Relaxed surfaces of Sr2NiMoO6 (I4/m)

Miller indices refer to the conventional cell with roughly a = 5.5 Å, c = 7.9 Å. A slab's termination, or an adsorbate's site, needn't be the most stable one. Unless it was free, the lattice is the bulk crystal's, which may come from another functional.

A (101) slab with OH added as an adsorbate (1 H, 4 Mo, 4 Ni, 25 O and 8 Sr atoms, net moment 1 μB), relaxed in r2SCAN with the first 23 atoms held:
42
Lattice="5.5297 0 0 -0.0016 9.6524 0 0 0 24.4663" pbc="T T F"
Ni 0.11 3.19 7.017
O 1.789 3.687 7.368
O 5.272 1.474 7.477
O 1.42 8.982 7.592
O 4.374 4.298 7.691
O 2.5 6.272 7.686
Sr 0.03 6.474 7.724
O 4.246 8.6 7.703
Sr 2.781 1.442 7.813
Mo 0.007 9.522 8.559
Mo 2.779 4.82 8.712
O 1.191 5.214 9.691
O 4.139 0.59 9.804
O 1.266 0.858 9.758
O 2.943 3.182 9.786
O 0.218 7.992 9.794
Sr 2.776 8.058 9.813
O 3.898 5.751 9.918
Sr 5.497 3.038 10.092
Ni 2.765 1.507 10.983
Ni 0 6.333 10.983
O 1.632 6.915 12.049
O 4.265 2.156 12.208
Sr 5.525 9.624 11.924
Sr 2.731 4.591 12.115
O 5.358 4.657 12.098
O 1.376 2.368 12.237
O 4.296 7.352 12.218
O 2.536 9.483 12.15
Mo 2.807 7.888 13.191
Mo 5.488 3.176 13.395
O 4.077 3.924 14.249
O 1.275 4.088 14.243
O 1.047 8.368 14.177
Sr 2.771 1.692 14.328
Sr 5.475 6.195 14.277
O 4.017 9.119 14.294
O 2.985 6.635 14.455
O 5.463 1.695 14.624
Ni 0.12 9.603 15.022
O 1.542 0.332 16.1
H 2.069 9.175 16.111

A (101) slab (4 Mo, 4 Ni, 24 O and 8 Sr atoms), relaxed in r2SCAN with the first 23 atoms held:
40
Lattice="5.5297 0 0 -0.0016 9.6524 0 0 0 24.4663" pbc="T T F"
Ni 0.11 3.19 7.017
O 1.789 3.687 7.368
O 5.272 1.474 7.477
O 1.42 8.982 7.592
O 4.374 4.298 7.691
O 2.5 6.272 7.686
Sr 0.03 6.474 7.724
O 4.246 8.6 7.703
Sr 2.781 1.442 7.813
Mo 0.007 9.522 8.559
Mo 2.779 4.82 8.712
O 1.191 5.214 9.691
O 4.139 0.59 9.804
O 1.266 0.858 9.758
O 2.943 3.182 9.786
O 0.218 7.992 9.794
Sr 2.776 8.058 9.813
O 3.898 5.751 9.918
Sr 5.497 3.038 10.092
Ni 2.765 1.507 10.983
Ni 0 6.333 10.983
O 1.632 6.915 12.049
O 4.265 2.156 12.208
Sr 0.033 9.628 11.876
O 1.392 2.425 12.162
Sr 2.752 4.611 12.152
O 5.308 4.675 12.172
O 2.587 9.484 12.179
O 4.338 7.451 12.278
Mo 2.75 7.848 13.256
Mo 5.521 3.149 13.406
Sr 2.749 1.575 14.153
Sr 5.499 6.194 14.244
O 1.285 4.069 14.261
O 3.027 6.398 14.285
O 1.152 8.371 14.271
O 4.11 3.687 14.374
O 0.26 1.544 14.492
O 3.741 8.983 14.596
Ni 5.42 9.481 14.952

A (101) slab (4 Mo, 4 Ni, 24 O and 8 Sr atoms), relaxed in HSE06+D4 with the first 23 atoms held:
40
Lattice="5.5297 0 0 -0.0016 9.6524 0 0 0 24.4663" pbc="T T F"
Ni 0.11 3.19 7.017
O 1.789 3.687 7.368
O 5.272 1.474 7.477
O 1.42 8.982 7.592
O 4.374 4.298 7.691
O 2.5 6.272 7.686
Sr 0.03 6.474 7.724
O 4.246 8.6 7.703
Sr 2.781 1.442 7.813
Mo 0.007 9.522 8.559
Mo 2.779 4.82 8.712
O 1.191 5.214 9.691
O 4.139 0.59 9.804
O 1.266 0.858 9.758
O 2.943 3.182 9.786
O 0.218 7.992 9.794
Sr 2.776 8.058 9.813
O 3.898 5.751 9.918
Sr 5.497 3.038 10.092
Ni 2.765 1.507 10.983
Ni 0 6.333 10.983
O 1.632 6.915 12.049
O 4.265 2.156 12.208
Sr 0.03 9.637 11.854
O 1.375 2.442 12.145
Sr 2.742 4.602 12.126
O 5.282 4.657 12.166
O 2.552 9.468 12.167
O 4.313 7.477 12.256
Mo 2.748 7.85 13.237
Mo 5.513 3.138 13.394
Sr 2.734 1.572 14.108
O 1.265 4.066 14.219
Sr 5.501 6.188 14.186
O 3.055 6.418 14.247
O 1.15 8.332 14.261
O 0.274 1.532 14.439
O 4.122 3.653 14.367
O 3.713 9.007 14.547
Ni 5.413 9.465 14.92

A (101) slab with OH added as an adsorbate (1 H, 4 Mo, 4 Ni, 25 O and 8 Sr atoms, net moment 1 μB), relaxed in HSE06+D4 with the first 23 atoms held:
42
Lattice="5.5297 0 0 -0.0016 9.6524 0 0 0 24.4663" pbc="T T F"
Ni 0.11 3.19 7.017
O 1.789 3.687 7.368
O 5.272 1.474 7.477
O 1.42 8.982 7.592
O 4.374 4.298 7.691
O 2.5 6.272 7.686
Sr 0.03 6.474 7.724
O 4.246 8.6 7.703
Sr 2.781 1.442 7.813
Mo 0.007 9.522 8.559
Mo 2.779 4.82 8.712
O 1.191 5.214 9.691
O 4.139 0.59 9.804
O 1.266 0.858 9.758
O 2.943 3.182 9.786
O 0.218 7.992 9.794
Sr 2.776 8.058 9.813
O 3.898 5.751 9.918
Sr 5.497 3.038 10.092
Ni 2.765 1.507 10.983
Ni 0 6.333 10.983
O 1.632 6.915 12.049
O 4.265 2.156 12.208
Sr 5.517 9.639 11.909
Sr 2.723 4.573 12.086
O 5.333 4.647 12.086
O 1.359 2.393 12.216
O 4.264 7.373 12.208
O 2.505 9.474 12.16
Mo 2.794 7.89 13.164
Mo 5.482 3.174 13.383
O 0.998 8.349 14.137
O 4.076 3.91 14.217
O 1.252 4.097 14.207
Sr 5.451 6.187 14.23
Sr 2.764 1.686 14.284
O 3.997 9.151 14.26
O 2.996 6.698 14.451
O 5.493 1.691 14.564
Ni 0.102 9.59 14.988
O 1.524 0.305 16.039
H 2.053 9.153 16.055

A (101) slab (8 Mo, 8 Ni, 48 O and 16 Sr atoms, net moment 10 μB), relaxed in r2SCAN+U:
80
Lattice="-11.0822 0 0 -5.5411 -9.6882 0 0 0 24.4907" pbc="T T F"
Ni -16.527 -9.67 8.238
Ni -10.991 -9.669 8.229
O -14.821 -9.205 8.64
O -9.286 -9.212 8.649
O -5.833 -1.702 8.748
O -9.682 -3.848 8.845
O -4.14 -3.844 8.827
O -11.359 -1.7 8.773
O -12.241 -8.53 8.925
O -6.704 -8.535 8.925
O -14.161 -6.591 8.942
O -8.614 -6.595 8.939
Sr -11.072 -6.368 9.008
Sr -5.536 -6.373 9.014
O -12.381 -4.244 8.995
O -6.841 -4.248 8.981
Sr -8.309 -1.752 9.094
Sr -2.754 -1.754 9.092
Mo -11.079 -3.319 9.835
Mo -5.541 -3.313 9.807
Mo -13.852 -8.047 9.951
Mo -8.31 -8.049 9.952
O -13.654 -9.675 11.037
O -8.109 -9.675 11.042
O -15.423 -7.663 10.959
O -9.881 -7.661 10.954
O -5.308 -4.847 11.047
O -9.827 -2.334 11.032
O -4.287 -2.327 11.008
O -12.726 -7.098 11.147
O -10.844 -4.85 11.059
Sr -8.3 -4.795 11.095
Sr -2.765 -4.796 11.093
O -12.48 -2.615 11.086
O -6.941 -2.612 11.071
O -7.185 -7.099 11.152
Sr -5.578 -0.139 11.338
Sr -11.117 -0.143 11.353
Ni -11.088 -6.521 12.245
Ni -2.775 -1.675 12.249
Ni -5.546 -6.518 12.253
Ni -8.315 -1.676 12.253
Sr -5.51 -3.21 13.112
Sr -11.053 -3.209 13.162
O -9.446 -5.939 13.346
O -3.908 -5.933 13.347
Sr -13.873 -8.243 13.404
O -11.323 -8.191 13.426
Sr -8.325 -8.248 13.405
O -9.69 -0.735 13.424
O -4.154 -0.744 13.419
O -5.783 -8.189 13.451
O -12.29 -5.381 13.533
O -6.744 -5.368 13.543
O -8.516 -3.361 13.476
O -2.989 -3.362 13.457
O -6.803 -1.025 13.473
O -1.265 -1.022 13.482
Mo -13.856 -4.99 14.54
Mo -8.322 -5 14.545
Mo -11.093 -0.035 14.679
Mo -5.553 -0.029 14.661
Sr -8.321 -1.592 15.419
Sr -2.796 -1.604 15.415
O -15.337 -8.793 15.52
O -9.793 -8.788 15.499
Sr -11.11 -6.675 15.489
Sr -5.544 -6.663 15.507
O -8.002 -6.459 15.544
O -12.498 -9.174 15.637
O -13.564 -6.45 15.55
O -9.928 -4.525 15.582
O -4.36 -4.5 15.602
O -6.952 -9.206 15.669
O -10.798 -1.654 15.735
O -12.863 -3.833 15.825
O -5.284 -1.626 15.756
O -7.365 -3.851 15.888
Ni -5.659 -3.362 16.136
Ni -11.165 -3.371 16.273

A (101) slab with CO added as an adsorbate (1 C, 8 Mo, 8 Ni, 49 O and 16 Sr atoms), relaxed in r2SCAN+U with the first 22 atoms held:
82
Lattice="-11.0822 0 0 -5.5411 -9.6882 0 0 0 24.4907" pbc="T T F"
Ni -16.53 -9.675 6.977
Ni -10.992 -9.673 6.976
O -14.825 -9.218 7.395
O -9.287 -9.213 7.396
O -11.364 -1.706 7.51
O -5.822 -1.702 7.513
O -9.686 -3.855 7.585
O -4.144 -3.851 7.583
O -12.241 -8.53 7.665
O -6.699 -8.537 7.67
O -14.166 -6.601 7.674
O -8.613 -6.6 7.675
O -12.384 -4.251 7.746
O -6.844 -4.244 7.741
Sr -11.071 -6.368 7.757
Sr -5.539 -6.37 7.756
Sr -8.299 -1.763 7.84
Sr -2.76 -1.759 7.839
Mo -11.08 -3.319 8.576
Mo -5.538 -3.318 8.574
Mo -13.852 -8.049 8.691
Mo -8.31 -8.05 8.693
O -15.423 -7.665 9.695
O -9.874 -7.655 9.707
O -13.651 -9.677 9.779
O -8.11 -9.677 9.779
O -5.31 -4.853 9.8
O -10.842 -4.848 9.817
Sr -8.294 -4.793 9.84
Sr -2.77 -4.791 9.838
O -12.475 -2.606 9.821
O -6.938 -2.616 9.836
O -9.821 -2.338 9.77
O -4.285 -2.338 9.767
O -12.727 -7.094 9.886
O -7.182 -7.102 9.888
Sr -11.114 -0.143 10.079
Sr -5.579 -0.145 10.099
Ni -11.092 -6.526 11.002
Ni -5.54 -6.526 10.979
Ni -8.312 -1.672 10.994
Ni -2.776 -1.675 10.982
Sr -11.066 -3.198 11.895
Sr -5.524 -3.209 11.967
Sr -13.856 -8.257 12.133
Sr -8.328 -8.268 12.12
O -9.447 -5.966 12.141
O -3.884 -5.95 12.056
O -11.334 -8.19 12.181
O -5.77 -8.186 12.178
O -8.52 -3.364 12.227
O -2.941 -3.361 12.176
O -6.818 -0.996 12.227
O -1.268 -1.002 12.203
O -9.697 -0.739 12.153
O -4.153 -0.738 12.153
O -12.279 -5.383 12.316
O -6.776 -5.416 12.261
Mo -13.888 -4.982 13.274
Mo -8.317 -5 13.284
Mo -11.091 -0.027 13.404
Mo -5.544 -0.05 13.436
Sr -2.778 -1.588 14.13
O -9.783 -8.754 14.219
Sr -11.131 -6.666 14.229
Sr -5.534 -6.662 14.215
O -4.442 -4.451 14.179
Sr -8.339 -1.59 14.151
O -15.323 -8.808 14.251
O -13.608 -6.418 14.326
O -12.473 -9.183 14.427
O -6.949 -9.163 14.382
O -7.961 -6.338 14.417
O -9.896 -4.478 14.352
O -5.249 -1.646 14.448
O -7.202 -3.763 14.514
O -10.837 -1.657 14.452
O -12.927 -3.819 14.623
Ni -11.208 -3.38 15.001
Ni -5.599 -3.357 15.243
C -4.482 -3.415 16.759
O -3.78 -3.605 17.626

A (101) slab with CO added as an adsorbate (1 C, 8 Mo, 8 Ni, 49 O and 16 Sr atoms), relaxed in r2SCAN+U with the first 22 atoms held:
82
Lattice="-11.0822 0 0 -5.5411 -9.6882 0 0 0 24.4907" pbc="T T F"
Ni -16.53 -9.675 6.977
Ni -10.992 -9.673 6.976
O -14.825 -9.218 7.395
O -9.287 -9.213 7.396
O -11.364 -1.706 7.51
O -5.822 -1.702 7.513
O -9.686 -3.855 7.585
O -4.144 -3.851 7.583
O -12.241 -8.53 7.665
O -6.699 -8.537 7.67
O -14.166 -6.601 7.674
O -8.613 -6.6 7.675
O -12.384 -4.251 7.746
O -6.844 -4.244 7.741
Sr -11.071 -6.368 7.757
Sr -5.539 -6.37 7.756
Sr -8.299 -1.763 7.84
Sr -2.76 -1.759 7.839
Mo -11.08 -3.319 8.576
Mo -5.538 -3.318 8.574
Mo -13.852 -8.049 8.691
Mo -8.31 -8.05 8.693
O -15.419 -7.66 9.704
O -9.876 -7.658 9.705
O -13.649 -9.676 9.779
O -8.106 -9.677 9.78
O -10.844 -4.848 9.809
O -5.305 -4.849 9.803
O -12.478 -2.613 9.831
O -6.936 -2.612 9.829
O -9.825 -2.331 9.766
O -4.284 -2.332 9.767
O -12.724 -7.098 9.887
O -7.181 -7.099 9.889
Sr -8.301 -4.795 9.851
Sr -2.762 -4.794 9.851
Sr -11.118 -0.141 10.09
Sr -5.576 -0.143 10.078
Ni -11.087 -6.516 11
Ni -5.542 -6.52 10.992
Ni -8.315 -1.675 10.991
Ni -2.774 -1.675 10.994
Sr -11.051 -3.204 11.899
Sr -5.515 -3.21 11.903
Sr -13.879 -8.245 12.135
Sr -8.319 -8.242 12.142
O -9.443 -5.941 12.096
O -3.906 -5.938 12.093
O -4.152 -0.722 12.149
O -11.335 -8.181 12.195
O -5.777 -8.19 12.186
O -8.515 -3.364 12.2
O -2.986 -3.361 12.21
O -6.808 -1.009 12.213
O -1.265 -1.016 12.222
O -9.694 -0.741 12.161
O -12.293 -5.373 12.284
O -6.751 -5.387 12.28
Mo -13.856 -4.995 13.294
Mo -8.316 -4.994 13.29
Mo -11.091 -0.033 13.419
Mo -5.553 -0.021 13.4
Sr -8.33 -1.607 14.142
Sr -2.787 -1.596 14.143
Sr -5.555 -6.668 14.227
O -15.327 -8.797 14.254
O -9.788 -8.797 14.254
Sr -11.086 -6.652 14.269
O -13.556 -6.455 14.298
O -8.017 -6.446 14.307
O -9.918 -4.492 14.315
O -4.382 -4.514 14.328
O -12.483 -9.211 14.421
O -6.945 -9.186 14.406
O -5.258 -1.654 14.448
O -10.812 -1.651 14.478
O -12.88 -3.836 14.594
O -7.327 -3.837 14.583
Ni -11.179 -3.369 15.014
Ni -5.627 -3.36 15.018
C -11.309 -8.177 16.764
O -11.342 -9.009 17.523

A (101) slab with CO added as an adsorbate (1 C, 8 Mo, 8 Ni, 49 O and 16 Sr atoms, net moment 2 μB), relaxed in r2SCAN+U with the first 22 atoms held:
82
Lattice="-11.0822 0 0 -5.5411 -9.6882 0 0 0 24.4907" pbc="T T F"
Ni -16.53 -9.675 6.977
Ni -10.992 -9.673 6.976
O -14.825 -9.218 7.395
O -9.287 -9.213 7.396
O -11.364 -1.706 7.51
O -5.822 -1.702 7.513
O -9.686 -3.855 7.585
O -4.144 -3.851 7.583
O -12.241 -8.53 7.665
O -6.699 -8.537 7.67
O -14.166 -6.601 7.674
O -8.613 -6.6 7.675
O -12.384 -4.251 7.746
O -6.844 -4.244 7.741
Sr -11.071 -6.368 7.757
Sr -5.539 -6.37 7.756
Sr -8.299 -1.763 7.84
Sr -2.76 -1.759 7.839
Mo -11.08 -3.319 8.576
Mo -5.538 -3.318 8.574
Mo -13.852 -8.049 8.691
Mo -8.31 -8.05 8.693
O -15.415 -7.653 9.696
O -9.877 -7.65 9.674
Sr -2.805 -4.812 9.724
O -13.666 -9.672 9.762
O -8.104 -9.682 9.793
O -10.868 -4.847 9.82
O -5.317 -4.846 9.802
O -6.95 -2.6 9.811
O -9.842 -2.328 9.764
O -4.282 -2.337 9.771
O -12.714 -7.106 9.89
O -7.178 -7.108 9.884
Sr -8.304 -4.814 9.868
O -12.497 -2.646 9.872
Sr -11.131 -0.136 10.121
Sr -5.55 -0.134 10.068
Ni -11.017 -6.546 10.99
Ni -5.511 -6.535 11.013
Ni -2.769 -1.66 11.025
Ni -8.331 -1.649 10.968
Sr -10.968 -3.225 11.946
Sr -5.66 -3.136 11.918
Sr -13.781 -8.282 12.085
O -5.791 -8.217 12.149
O -9.418 -5.857 12.072
O -3.822 -5.948 12.07
O -6.855 -0.897 12.134
O -4.141 -0.746 12.139
O -11.11 -8.19 12.16
Sr -8.31 -8.218 12.151
O -8.459 -3.336 12.179
O -9.694 -0.766 12.183
O -6.69 -5.444 12.29
O -3.222 -3.397 12.278
O -1.266 -1.058 12.335
O -12.271 -5.701 12.476
Mo -13.765 -4.914 13.175
Mo -8.197 -4.924 13.32
Mo -16.588 -9.677 13.443
Mo -5.513 -0.049 13.381
O -15.278 -8.662 14.167
O -12.639 -3.713 14.188
Sr -8.22 -1.576 14.171
O -12.443 -8.977 14.276
O -9.721 -8.958 14.346
Sr -10.73 -6.713 14.283
O -8.143 -6.472 14.284
O -5.479 -1.705 14.281
Sr -5.61 -6.631 14.425
O -9.823 -4.401 14.359
O -7.113 -3.908 14.439
Sr -2.809 -1.49 14.398
O -6.87 -9.095 14.451
O -3.361 -5.608 14.635
O -10.687 -1.513 14.62
Ni -11.074 -3.254 15.044
Ni -5.518 -3.221 15.303
C -4.108 -3.345 16.387
O -4.857 -4.326 16.705
O -3.027 -2.879 16.715

A (101) slab with CO added as an adsorbate (1 C, 8 Mo, 8 Ni, 49 O and 16 Sr atoms), relaxed in r2SCAN+U with the first 22 atoms held:
82
Lattice="-11.0822 0 0 -5.5411 -9.6882 0 0 0 24.4907" pbc="T T F"
Ni -16.53 -9.675 6.977
Ni -10.992 -9.673 6.976
O -14.825 -9.218 7.395
O -9.287 -9.213 7.396
O -11.364 -1.706 7.51
O -5.822 -1.702 7.513
O -9.686 -3.855 7.585
O -4.144 -3.851 7.583
O -12.241 -8.53 7.665
O -6.699 -8.537 7.67
O -14.166 -6.601 7.674
O -8.613 -6.6 7.675
O -12.384 -4.251 7.746
O -6.844 -4.244 7.741
Sr -11.071 -6.368 7.757
Sr -5.539 -6.37 7.756
Sr -8.299 -1.763 7.84
Sr -2.76 -1.759 7.839
Mo -11.08 -3.319 8.576
Mo -5.538 -3.318 8.574
Mo -13.852 -8.049 8.691
Mo -8.31 -8.05 8.693
O -15.422 -7.663 9.695
O -9.874 -7.657 9.708
O -13.652 -9.676 9.78
O -8.108 -9.677 9.778
O -5.31 -4.853 9.799
O -10.841 -4.849 9.816
Sr -8.295 -4.794 9.837
Sr -2.77 -4.791 9.841
O -12.475 -2.608 9.822
O -6.937 -2.615 9.836
O -9.821 -2.337 9.769
O -4.284 -2.338 9.768
O -12.727 -7.094 9.887
O -7.182 -7.102 9.888
Sr -11.113 -0.143 10.078
Sr -5.58 -0.146 10.1
Ni -11.094 -6.527 11.004
Ni -5.54 -6.524 10.977
Ni -8.313 -1.673 10.994
Ni -2.776 -1.674 10.983
Sr -11.065 -3.2 11.893
Sr -5.527 -3.21 11.971
Sr -13.86 -8.254 12.134
Sr -8.326 -8.27 12.118
O -9.448 -5.971 12.144
O -3.888 -5.943 12.056
O -11.342 -8.189 12.184
O -5.764 -8.186 12.176
O -8.519 -3.366 12.22
O -2.94 -3.357 12.186
O -6.818 -0.997 12.227
O -1.268 -1.002 12.201
O -9.698 -0.742 12.154
O -4.151 -0.734 12.152
O -12.281 -5.378 12.317
O -6.775 -5.42 12.26
Mo -13.891 -4.981 13.279
Mo -8.317 -5 13.283
Mo -11.093 -0.028 13.404
Mo -5.543 -0.049 13.437
Sr -8.344 -1.592 14.148
Sr -2.772 -1.593 14.126
O -9.787 -8.75 14.219
Sr -11.133 -6.662 14.227
Sr -5.535 -6.661 14.212
O -4.438 -4.45 14.191
O -15.325 -8.814 14.256
O -13.611 -6.427 14.316
O -9.896 -4.474 14.345
O -12.471 -9.196 14.435
O -6.954 -9.16 14.376
O -7.959 -6.332 14.422
O -5.239 -1.654 14.442
O -7.204 -3.76 14.506
O -10.848 -1.656 14.454
O -12.929 -3.832 14.638
Ni -11.209 -3.381 14.998
Ni -5.606 -3.356 15.244
C -4.551 -3.334 16.799
O -3.893 -3.402 17.717

A (101) slab with H2O added as an adsorbate (2 H, 8 Mo, 8 Ni, 49 O and 16 Sr atoms), relaxed in r2SCAN+U with the first 22 atoms held:
83
Lattice="-11.0822 0 0 -5.5411 -9.6882 0 0 0 24.4907" pbc="T T F"
Ni -16.53 -9.675 6.977
Ni -10.992 -9.673 6.976
O -14.825 -9.218 7.395
O -9.287 -9.213 7.396
O -11.364 -1.706 7.51
O -5.822 -1.702 7.513
O -9.686 -3.855 7.585
O -4.144 -3.851 7.583
O -12.241 -8.53 7.665
O -6.699 -8.537 7.67
O -14.166 -6.601 7.674
O -8.613 -6.6 7.675
O -12.384 -4.251 7.746
O -6.844 -4.244 7.741
Sr -11.071 -6.368 7.757
Sr -5.539 -6.37 7.756
Sr -8.299 -1.763 7.84
Sr -2.76 -1.759 7.839
Mo -11.08 -3.319 8.576
Mo -5.538 -3.318 8.574
Mo -13.852 -8.049 8.691
Mo -8.31 -8.05 8.693
O -15.433 -7.678 9.685
O -9.876 -7.65 9.7
O -13.659 -9.682 9.759
O -8.114 -9.68 9.784
O -5.305 -4.86 9.8
O -10.851 -4.848 9.801
Sr -2.764 -4.789 9.779
O -12.474 -2.61 9.841
O -6.93 -2.614 9.827
O -4.267 -2.36 9.787
O -9.823 -2.342 9.768
O -12.729 -7.101 9.894
O -7.189 -7.1 9.889
Sr -8.3 -4.797 9.863
Sr -11.13 -0.148 10.097
Sr -5.556 -0.141 10.072
Ni -5.558 -6.552 10.969
Ni -11.066 -6.495 11.002
Ni -8.32 -1.669 10.972
Ni -2.76 -1.672 11.026
Sr -11.021 -3.215 11.91
O -3.834 -6.027 11.974
Sr -5.537 -3.159 11.962
Sr -13.83 -8.329 12.116
Sr -8.361 -8.219 12.144
O -9.421 -5.867 12.09
O -6.844 -0.918 12.128
O -4.15 -0.726 12.149
O -5.817 -8.197 12.182
O -11.26 -8.149 12.189
O -8.464 -3.338 12.228
O -9.706 -0.765 12.166
O -6.717 -5.419 12.286
O -12.26 -5.346 12.325
O -2.908 -3.358 12.305
O -1.27 -1.018 12.269
Mo -13.946 -5.074 13.183
Mo -8.232 -4.961 13.322
Mo -11.092 -0.04 13.424
Mo -5.571 -0.027 13.397
Sr -8.257 -1.64 14.133
O -15.328 -8.746 14.199
Sr -11.04 -6.633 14.211
O -4.41 -4.547 14.153
O -9.801 -8.869 14.308
Sr -5.638 -6.71 14.286
O -8.096 -6.481 14.288
O -13.526 -6.366 14.348
O -5.454 -1.707 14.274
Sr -2.881 -1.516 14.286
O -12.518 -9.149 14.356
O -9.885 -4.446 14.361
O -6.912 -9.176 14.458
O -10.761 -1.624 14.526
O -7.168 -3.923 14.553
O -12.877 -3.812 14.857
Ni -11.086 -3.315 15.117
Ni -5.432 -3.354 15.246
H -2.399 -3.81 15.629
O -3.889 -2.901 16.331
H -4.072 -2.53 17.196

A (101) slab with H2O added as an adsorbate (2 H, 8 Mo, 8 Ni, 49 O and 16 Sr atoms), relaxed in r2SCAN+U with the first 22 atoms held:
83
Lattice="-11.0822 0 0 -5.5411 -9.6882 0 0 0 24.4907" pbc="T T F"
Ni -16.53 -9.675 6.977
Ni -10.992 -9.673 6.976
O -14.825 -9.218 7.395
O -9.287 -9.213 7.396
O -11.364 -1.706 7.51
O -5.822 -1.702 7.513
O -9.686 -3.855 7.585
O -4.144 -3.851 7.583
O -12.241 -8.53 7.665
O -6.699 -8.537 7.67
O -14.166 -6.601 7.674
O -8.613 -6.6 7.675
O -12.384 -4.251 7.746
O -6.844 -4.244 7.741
Sr -11.071 -6.368 7.757
Sr -5.539 -6.37 7.756
Sr -8.299 -1.763 7.84
Sr -2.76 -1.759 7.839
Mo -11.08 -3.319 8.576
Mo -5.538 -3.318 8.574
Mo -13.852 -8.049 8.691
Mo -8.31 -8.05 8.693
O -15.419 -7.66 9.701
O -9.878 -7.66 9.701
O -13.647 -9.675 9.777
O -8.107 -9.676 9.785
O -10.847 -4.848 9.802
Sr -8.305 -4.796 9.836
O -5.308 -4.849 9.813
Sr -2.761 -4.798 9.848
O -12.479 -2.613 9.833
O -6.934 -2.609 9.825
O -9.825 -2.331 9.763
O -4.281 -2.335 9.768
O -12.723 -7.1 9.887
O -7.183 -7.099 9.89
Sr -11.119 -0.142 10.088
Sr -5.573 -0.145 10.084
Ni -11.089 -6.513 10.991
Ni -5.536 -6.527 11.009
Ni -8.315 -1.669 10.983
Ni -2.773 -1.676 11
Sr -11.047 -3.213 11.905
Sr -5.522 -3.206 11.906
Sr -13.863 -8.247 12.148
Sr -8.333 -8.238 12.13
O -3.876 -5.967 12.105
O -9.446 -5.918 12.057
O -11.312 -8.183 12.201
O -5.782 -8.196 12.173
O -8.498 -3.353 12.179
O -2.988 -3.372 12.211
O -6.81 -1.009 12.209
O -1.265 -1.023 12.237
O -9.695 -0.743 12.155
O -4.156 -0.737 12.154
O -12.295 -5.379 12.283
O -6.755 -5.407 12.306
Mo -13.868 -4.984 13.289
Mo -8.321 -4.974 13.272
Mo -11.084 -0.022 13.407
Mo -5.562 -0.032 13.412
Sr -8.329 -1.623 14.14
O -15.306 -8.79 14.233
Sr -11.013 -6.648 14.228
Sr -2.797 -1.541 14.167
O -9.784 -8.837 14.268
O -8.15 -6.44 14.309
O -4.398 -4.552 14.295
O -9.944 -4.422 14.254
O -12.495 -9.206 14.412
O -6.932 -9.141 14.398
Sr -5.676 -6.693 14.353
O -13.462 -6.388 14.376
O -5.286 -1.676 14.45
O -10.805 -1.612 14.502
O -7.32 -3.865 14.577
O -12.923 -3.768 14.593
Ni -5.614 -3.39 15.015
Ni -11.218 -3.335 15.006
H -14.407 -6.643 15.807
H -15.054 -7.904 16.311
O -4.06 -6.945 16.395

A (101) slab with H2O added as an adsorbate (2 H, 8 Mo, 8 Ni, 49 O and 16 Sr atoms, net moment 2 μB), relaxed in r2SCAN+U with the first 22 atoms held:
83
Lattice="-11.0822 0 0 -5.5411 -9.6882 0 0 0 24.4907" pbc="T T F"
Ni -16.53 -9.675 6.977
Ni -10.992 -9.673 6.976
O -14.825 -9.218 7.395
O -9.287 -9.213 7.396
O -11.364 -1.706 7.51
O -5.822 -1.702 7.513
O -9.686 -3.855 7.585
O -4.144 -3.851 7.583
O -12.241 -8.53 7.665
O -6.699 -8.537 7.67
O -14.166 -6.601 7.674
O -8.613 -6.6 7.675
O -12.384 -4.251 7.746
O -6.844 -4.244 7.741
Sr -11.071 -6.368 7.757
Sr -5.539 -6.37 7.756
Sr -8.299 -1.763 7.84
Sr -2.76 -1.759 7.839
Mo -11.08 -3.319 8.576
Mo -5.538 -3.318 8.574
Mo -13.852 -8.049 8.691
Mo -8.31 -8.05 8.693
O -15.408 -7.649 9.731
O -9.87 -7.64 9.693
O -13.656 -9.687 9.758
O -8.115 -9.666 9.776
O -10.852 -4.846 9.814
Sr -8.32 -4.809 9.802
O -5.312 -4.85 9.81
Sr -2.756 -4.82 9.847
O -12.481 -2.586 9.793
O -9.831 -2.338 9.772
O -4.298 -2.314 9.753
O -12.704 -7.124 9.879
O -7.178 -7.098 9.91
O -6.958 -2.647 9.854
Sr -11.114 -0.133 10.088
Sr -5.583 -0.119 10.09
Ni -11.047 -6.54 11.009
Ni -5.546 -6.506 11.037
Ni -2.764 -1.655 10.959
Ni -8.338 -1.649 10.981
Sr -11.196 -3.2 11.891
Sr -5.424 -3.191 11.899
Sr -13.835 -8.22 12.123
O -3.947 -5.866 12.105
O -2.86 -3.379 12.07
O -9.694 -0.698 12.127
O -11.236 -8.245 12.165
Sr -8.334 -8.241 12.191
O -9.404 -5.923 12.156
O -12.291 -5.503 12.243
O -6.838 -0.994 12.18
O -1.283 -0.995 12.205
O -4.136 -0.789 12.158
O -5.783 -8.172 12.283
O -8.682 -3.371 12.277
O -6.751 -5.317 12.418
Mo -13.808 -4.941 13.277
Mo -8.322 -4.855 13.302
Mo -5.511 -0.141 13.416
Mo -0.021 -0.033 13.411
Sr -11.276 -6.794 14.232
Sr -2.772 -1.757 14.179
Sr -8.306 -1.431 14.201
O -15.303 -8.914 14.318
O -9.766 -8.905 14.303
O -7.756 -6.658 14.26
O -13.707 -6.453 14.283
O -4.075 -4.139 14.319
O -5.439 -1.823 14.305
O -12.427 -9.123 14.367
Sr -5.252 -6.624 14.384
O -12.558 -3.927 14.387
O -10.735 -1.784 14.357
O -6.917 -9.395 14.515
O -9.778 -4.938 14.607
O -7.512 -3.714 14.611
H -8.285 -7.051 14.961
Ni -5.702 -3.557 15.001
Ni -10.858 -3.495 14.963
O -5.817 -4.994 16.113
H -6.753 -5.046 16.335
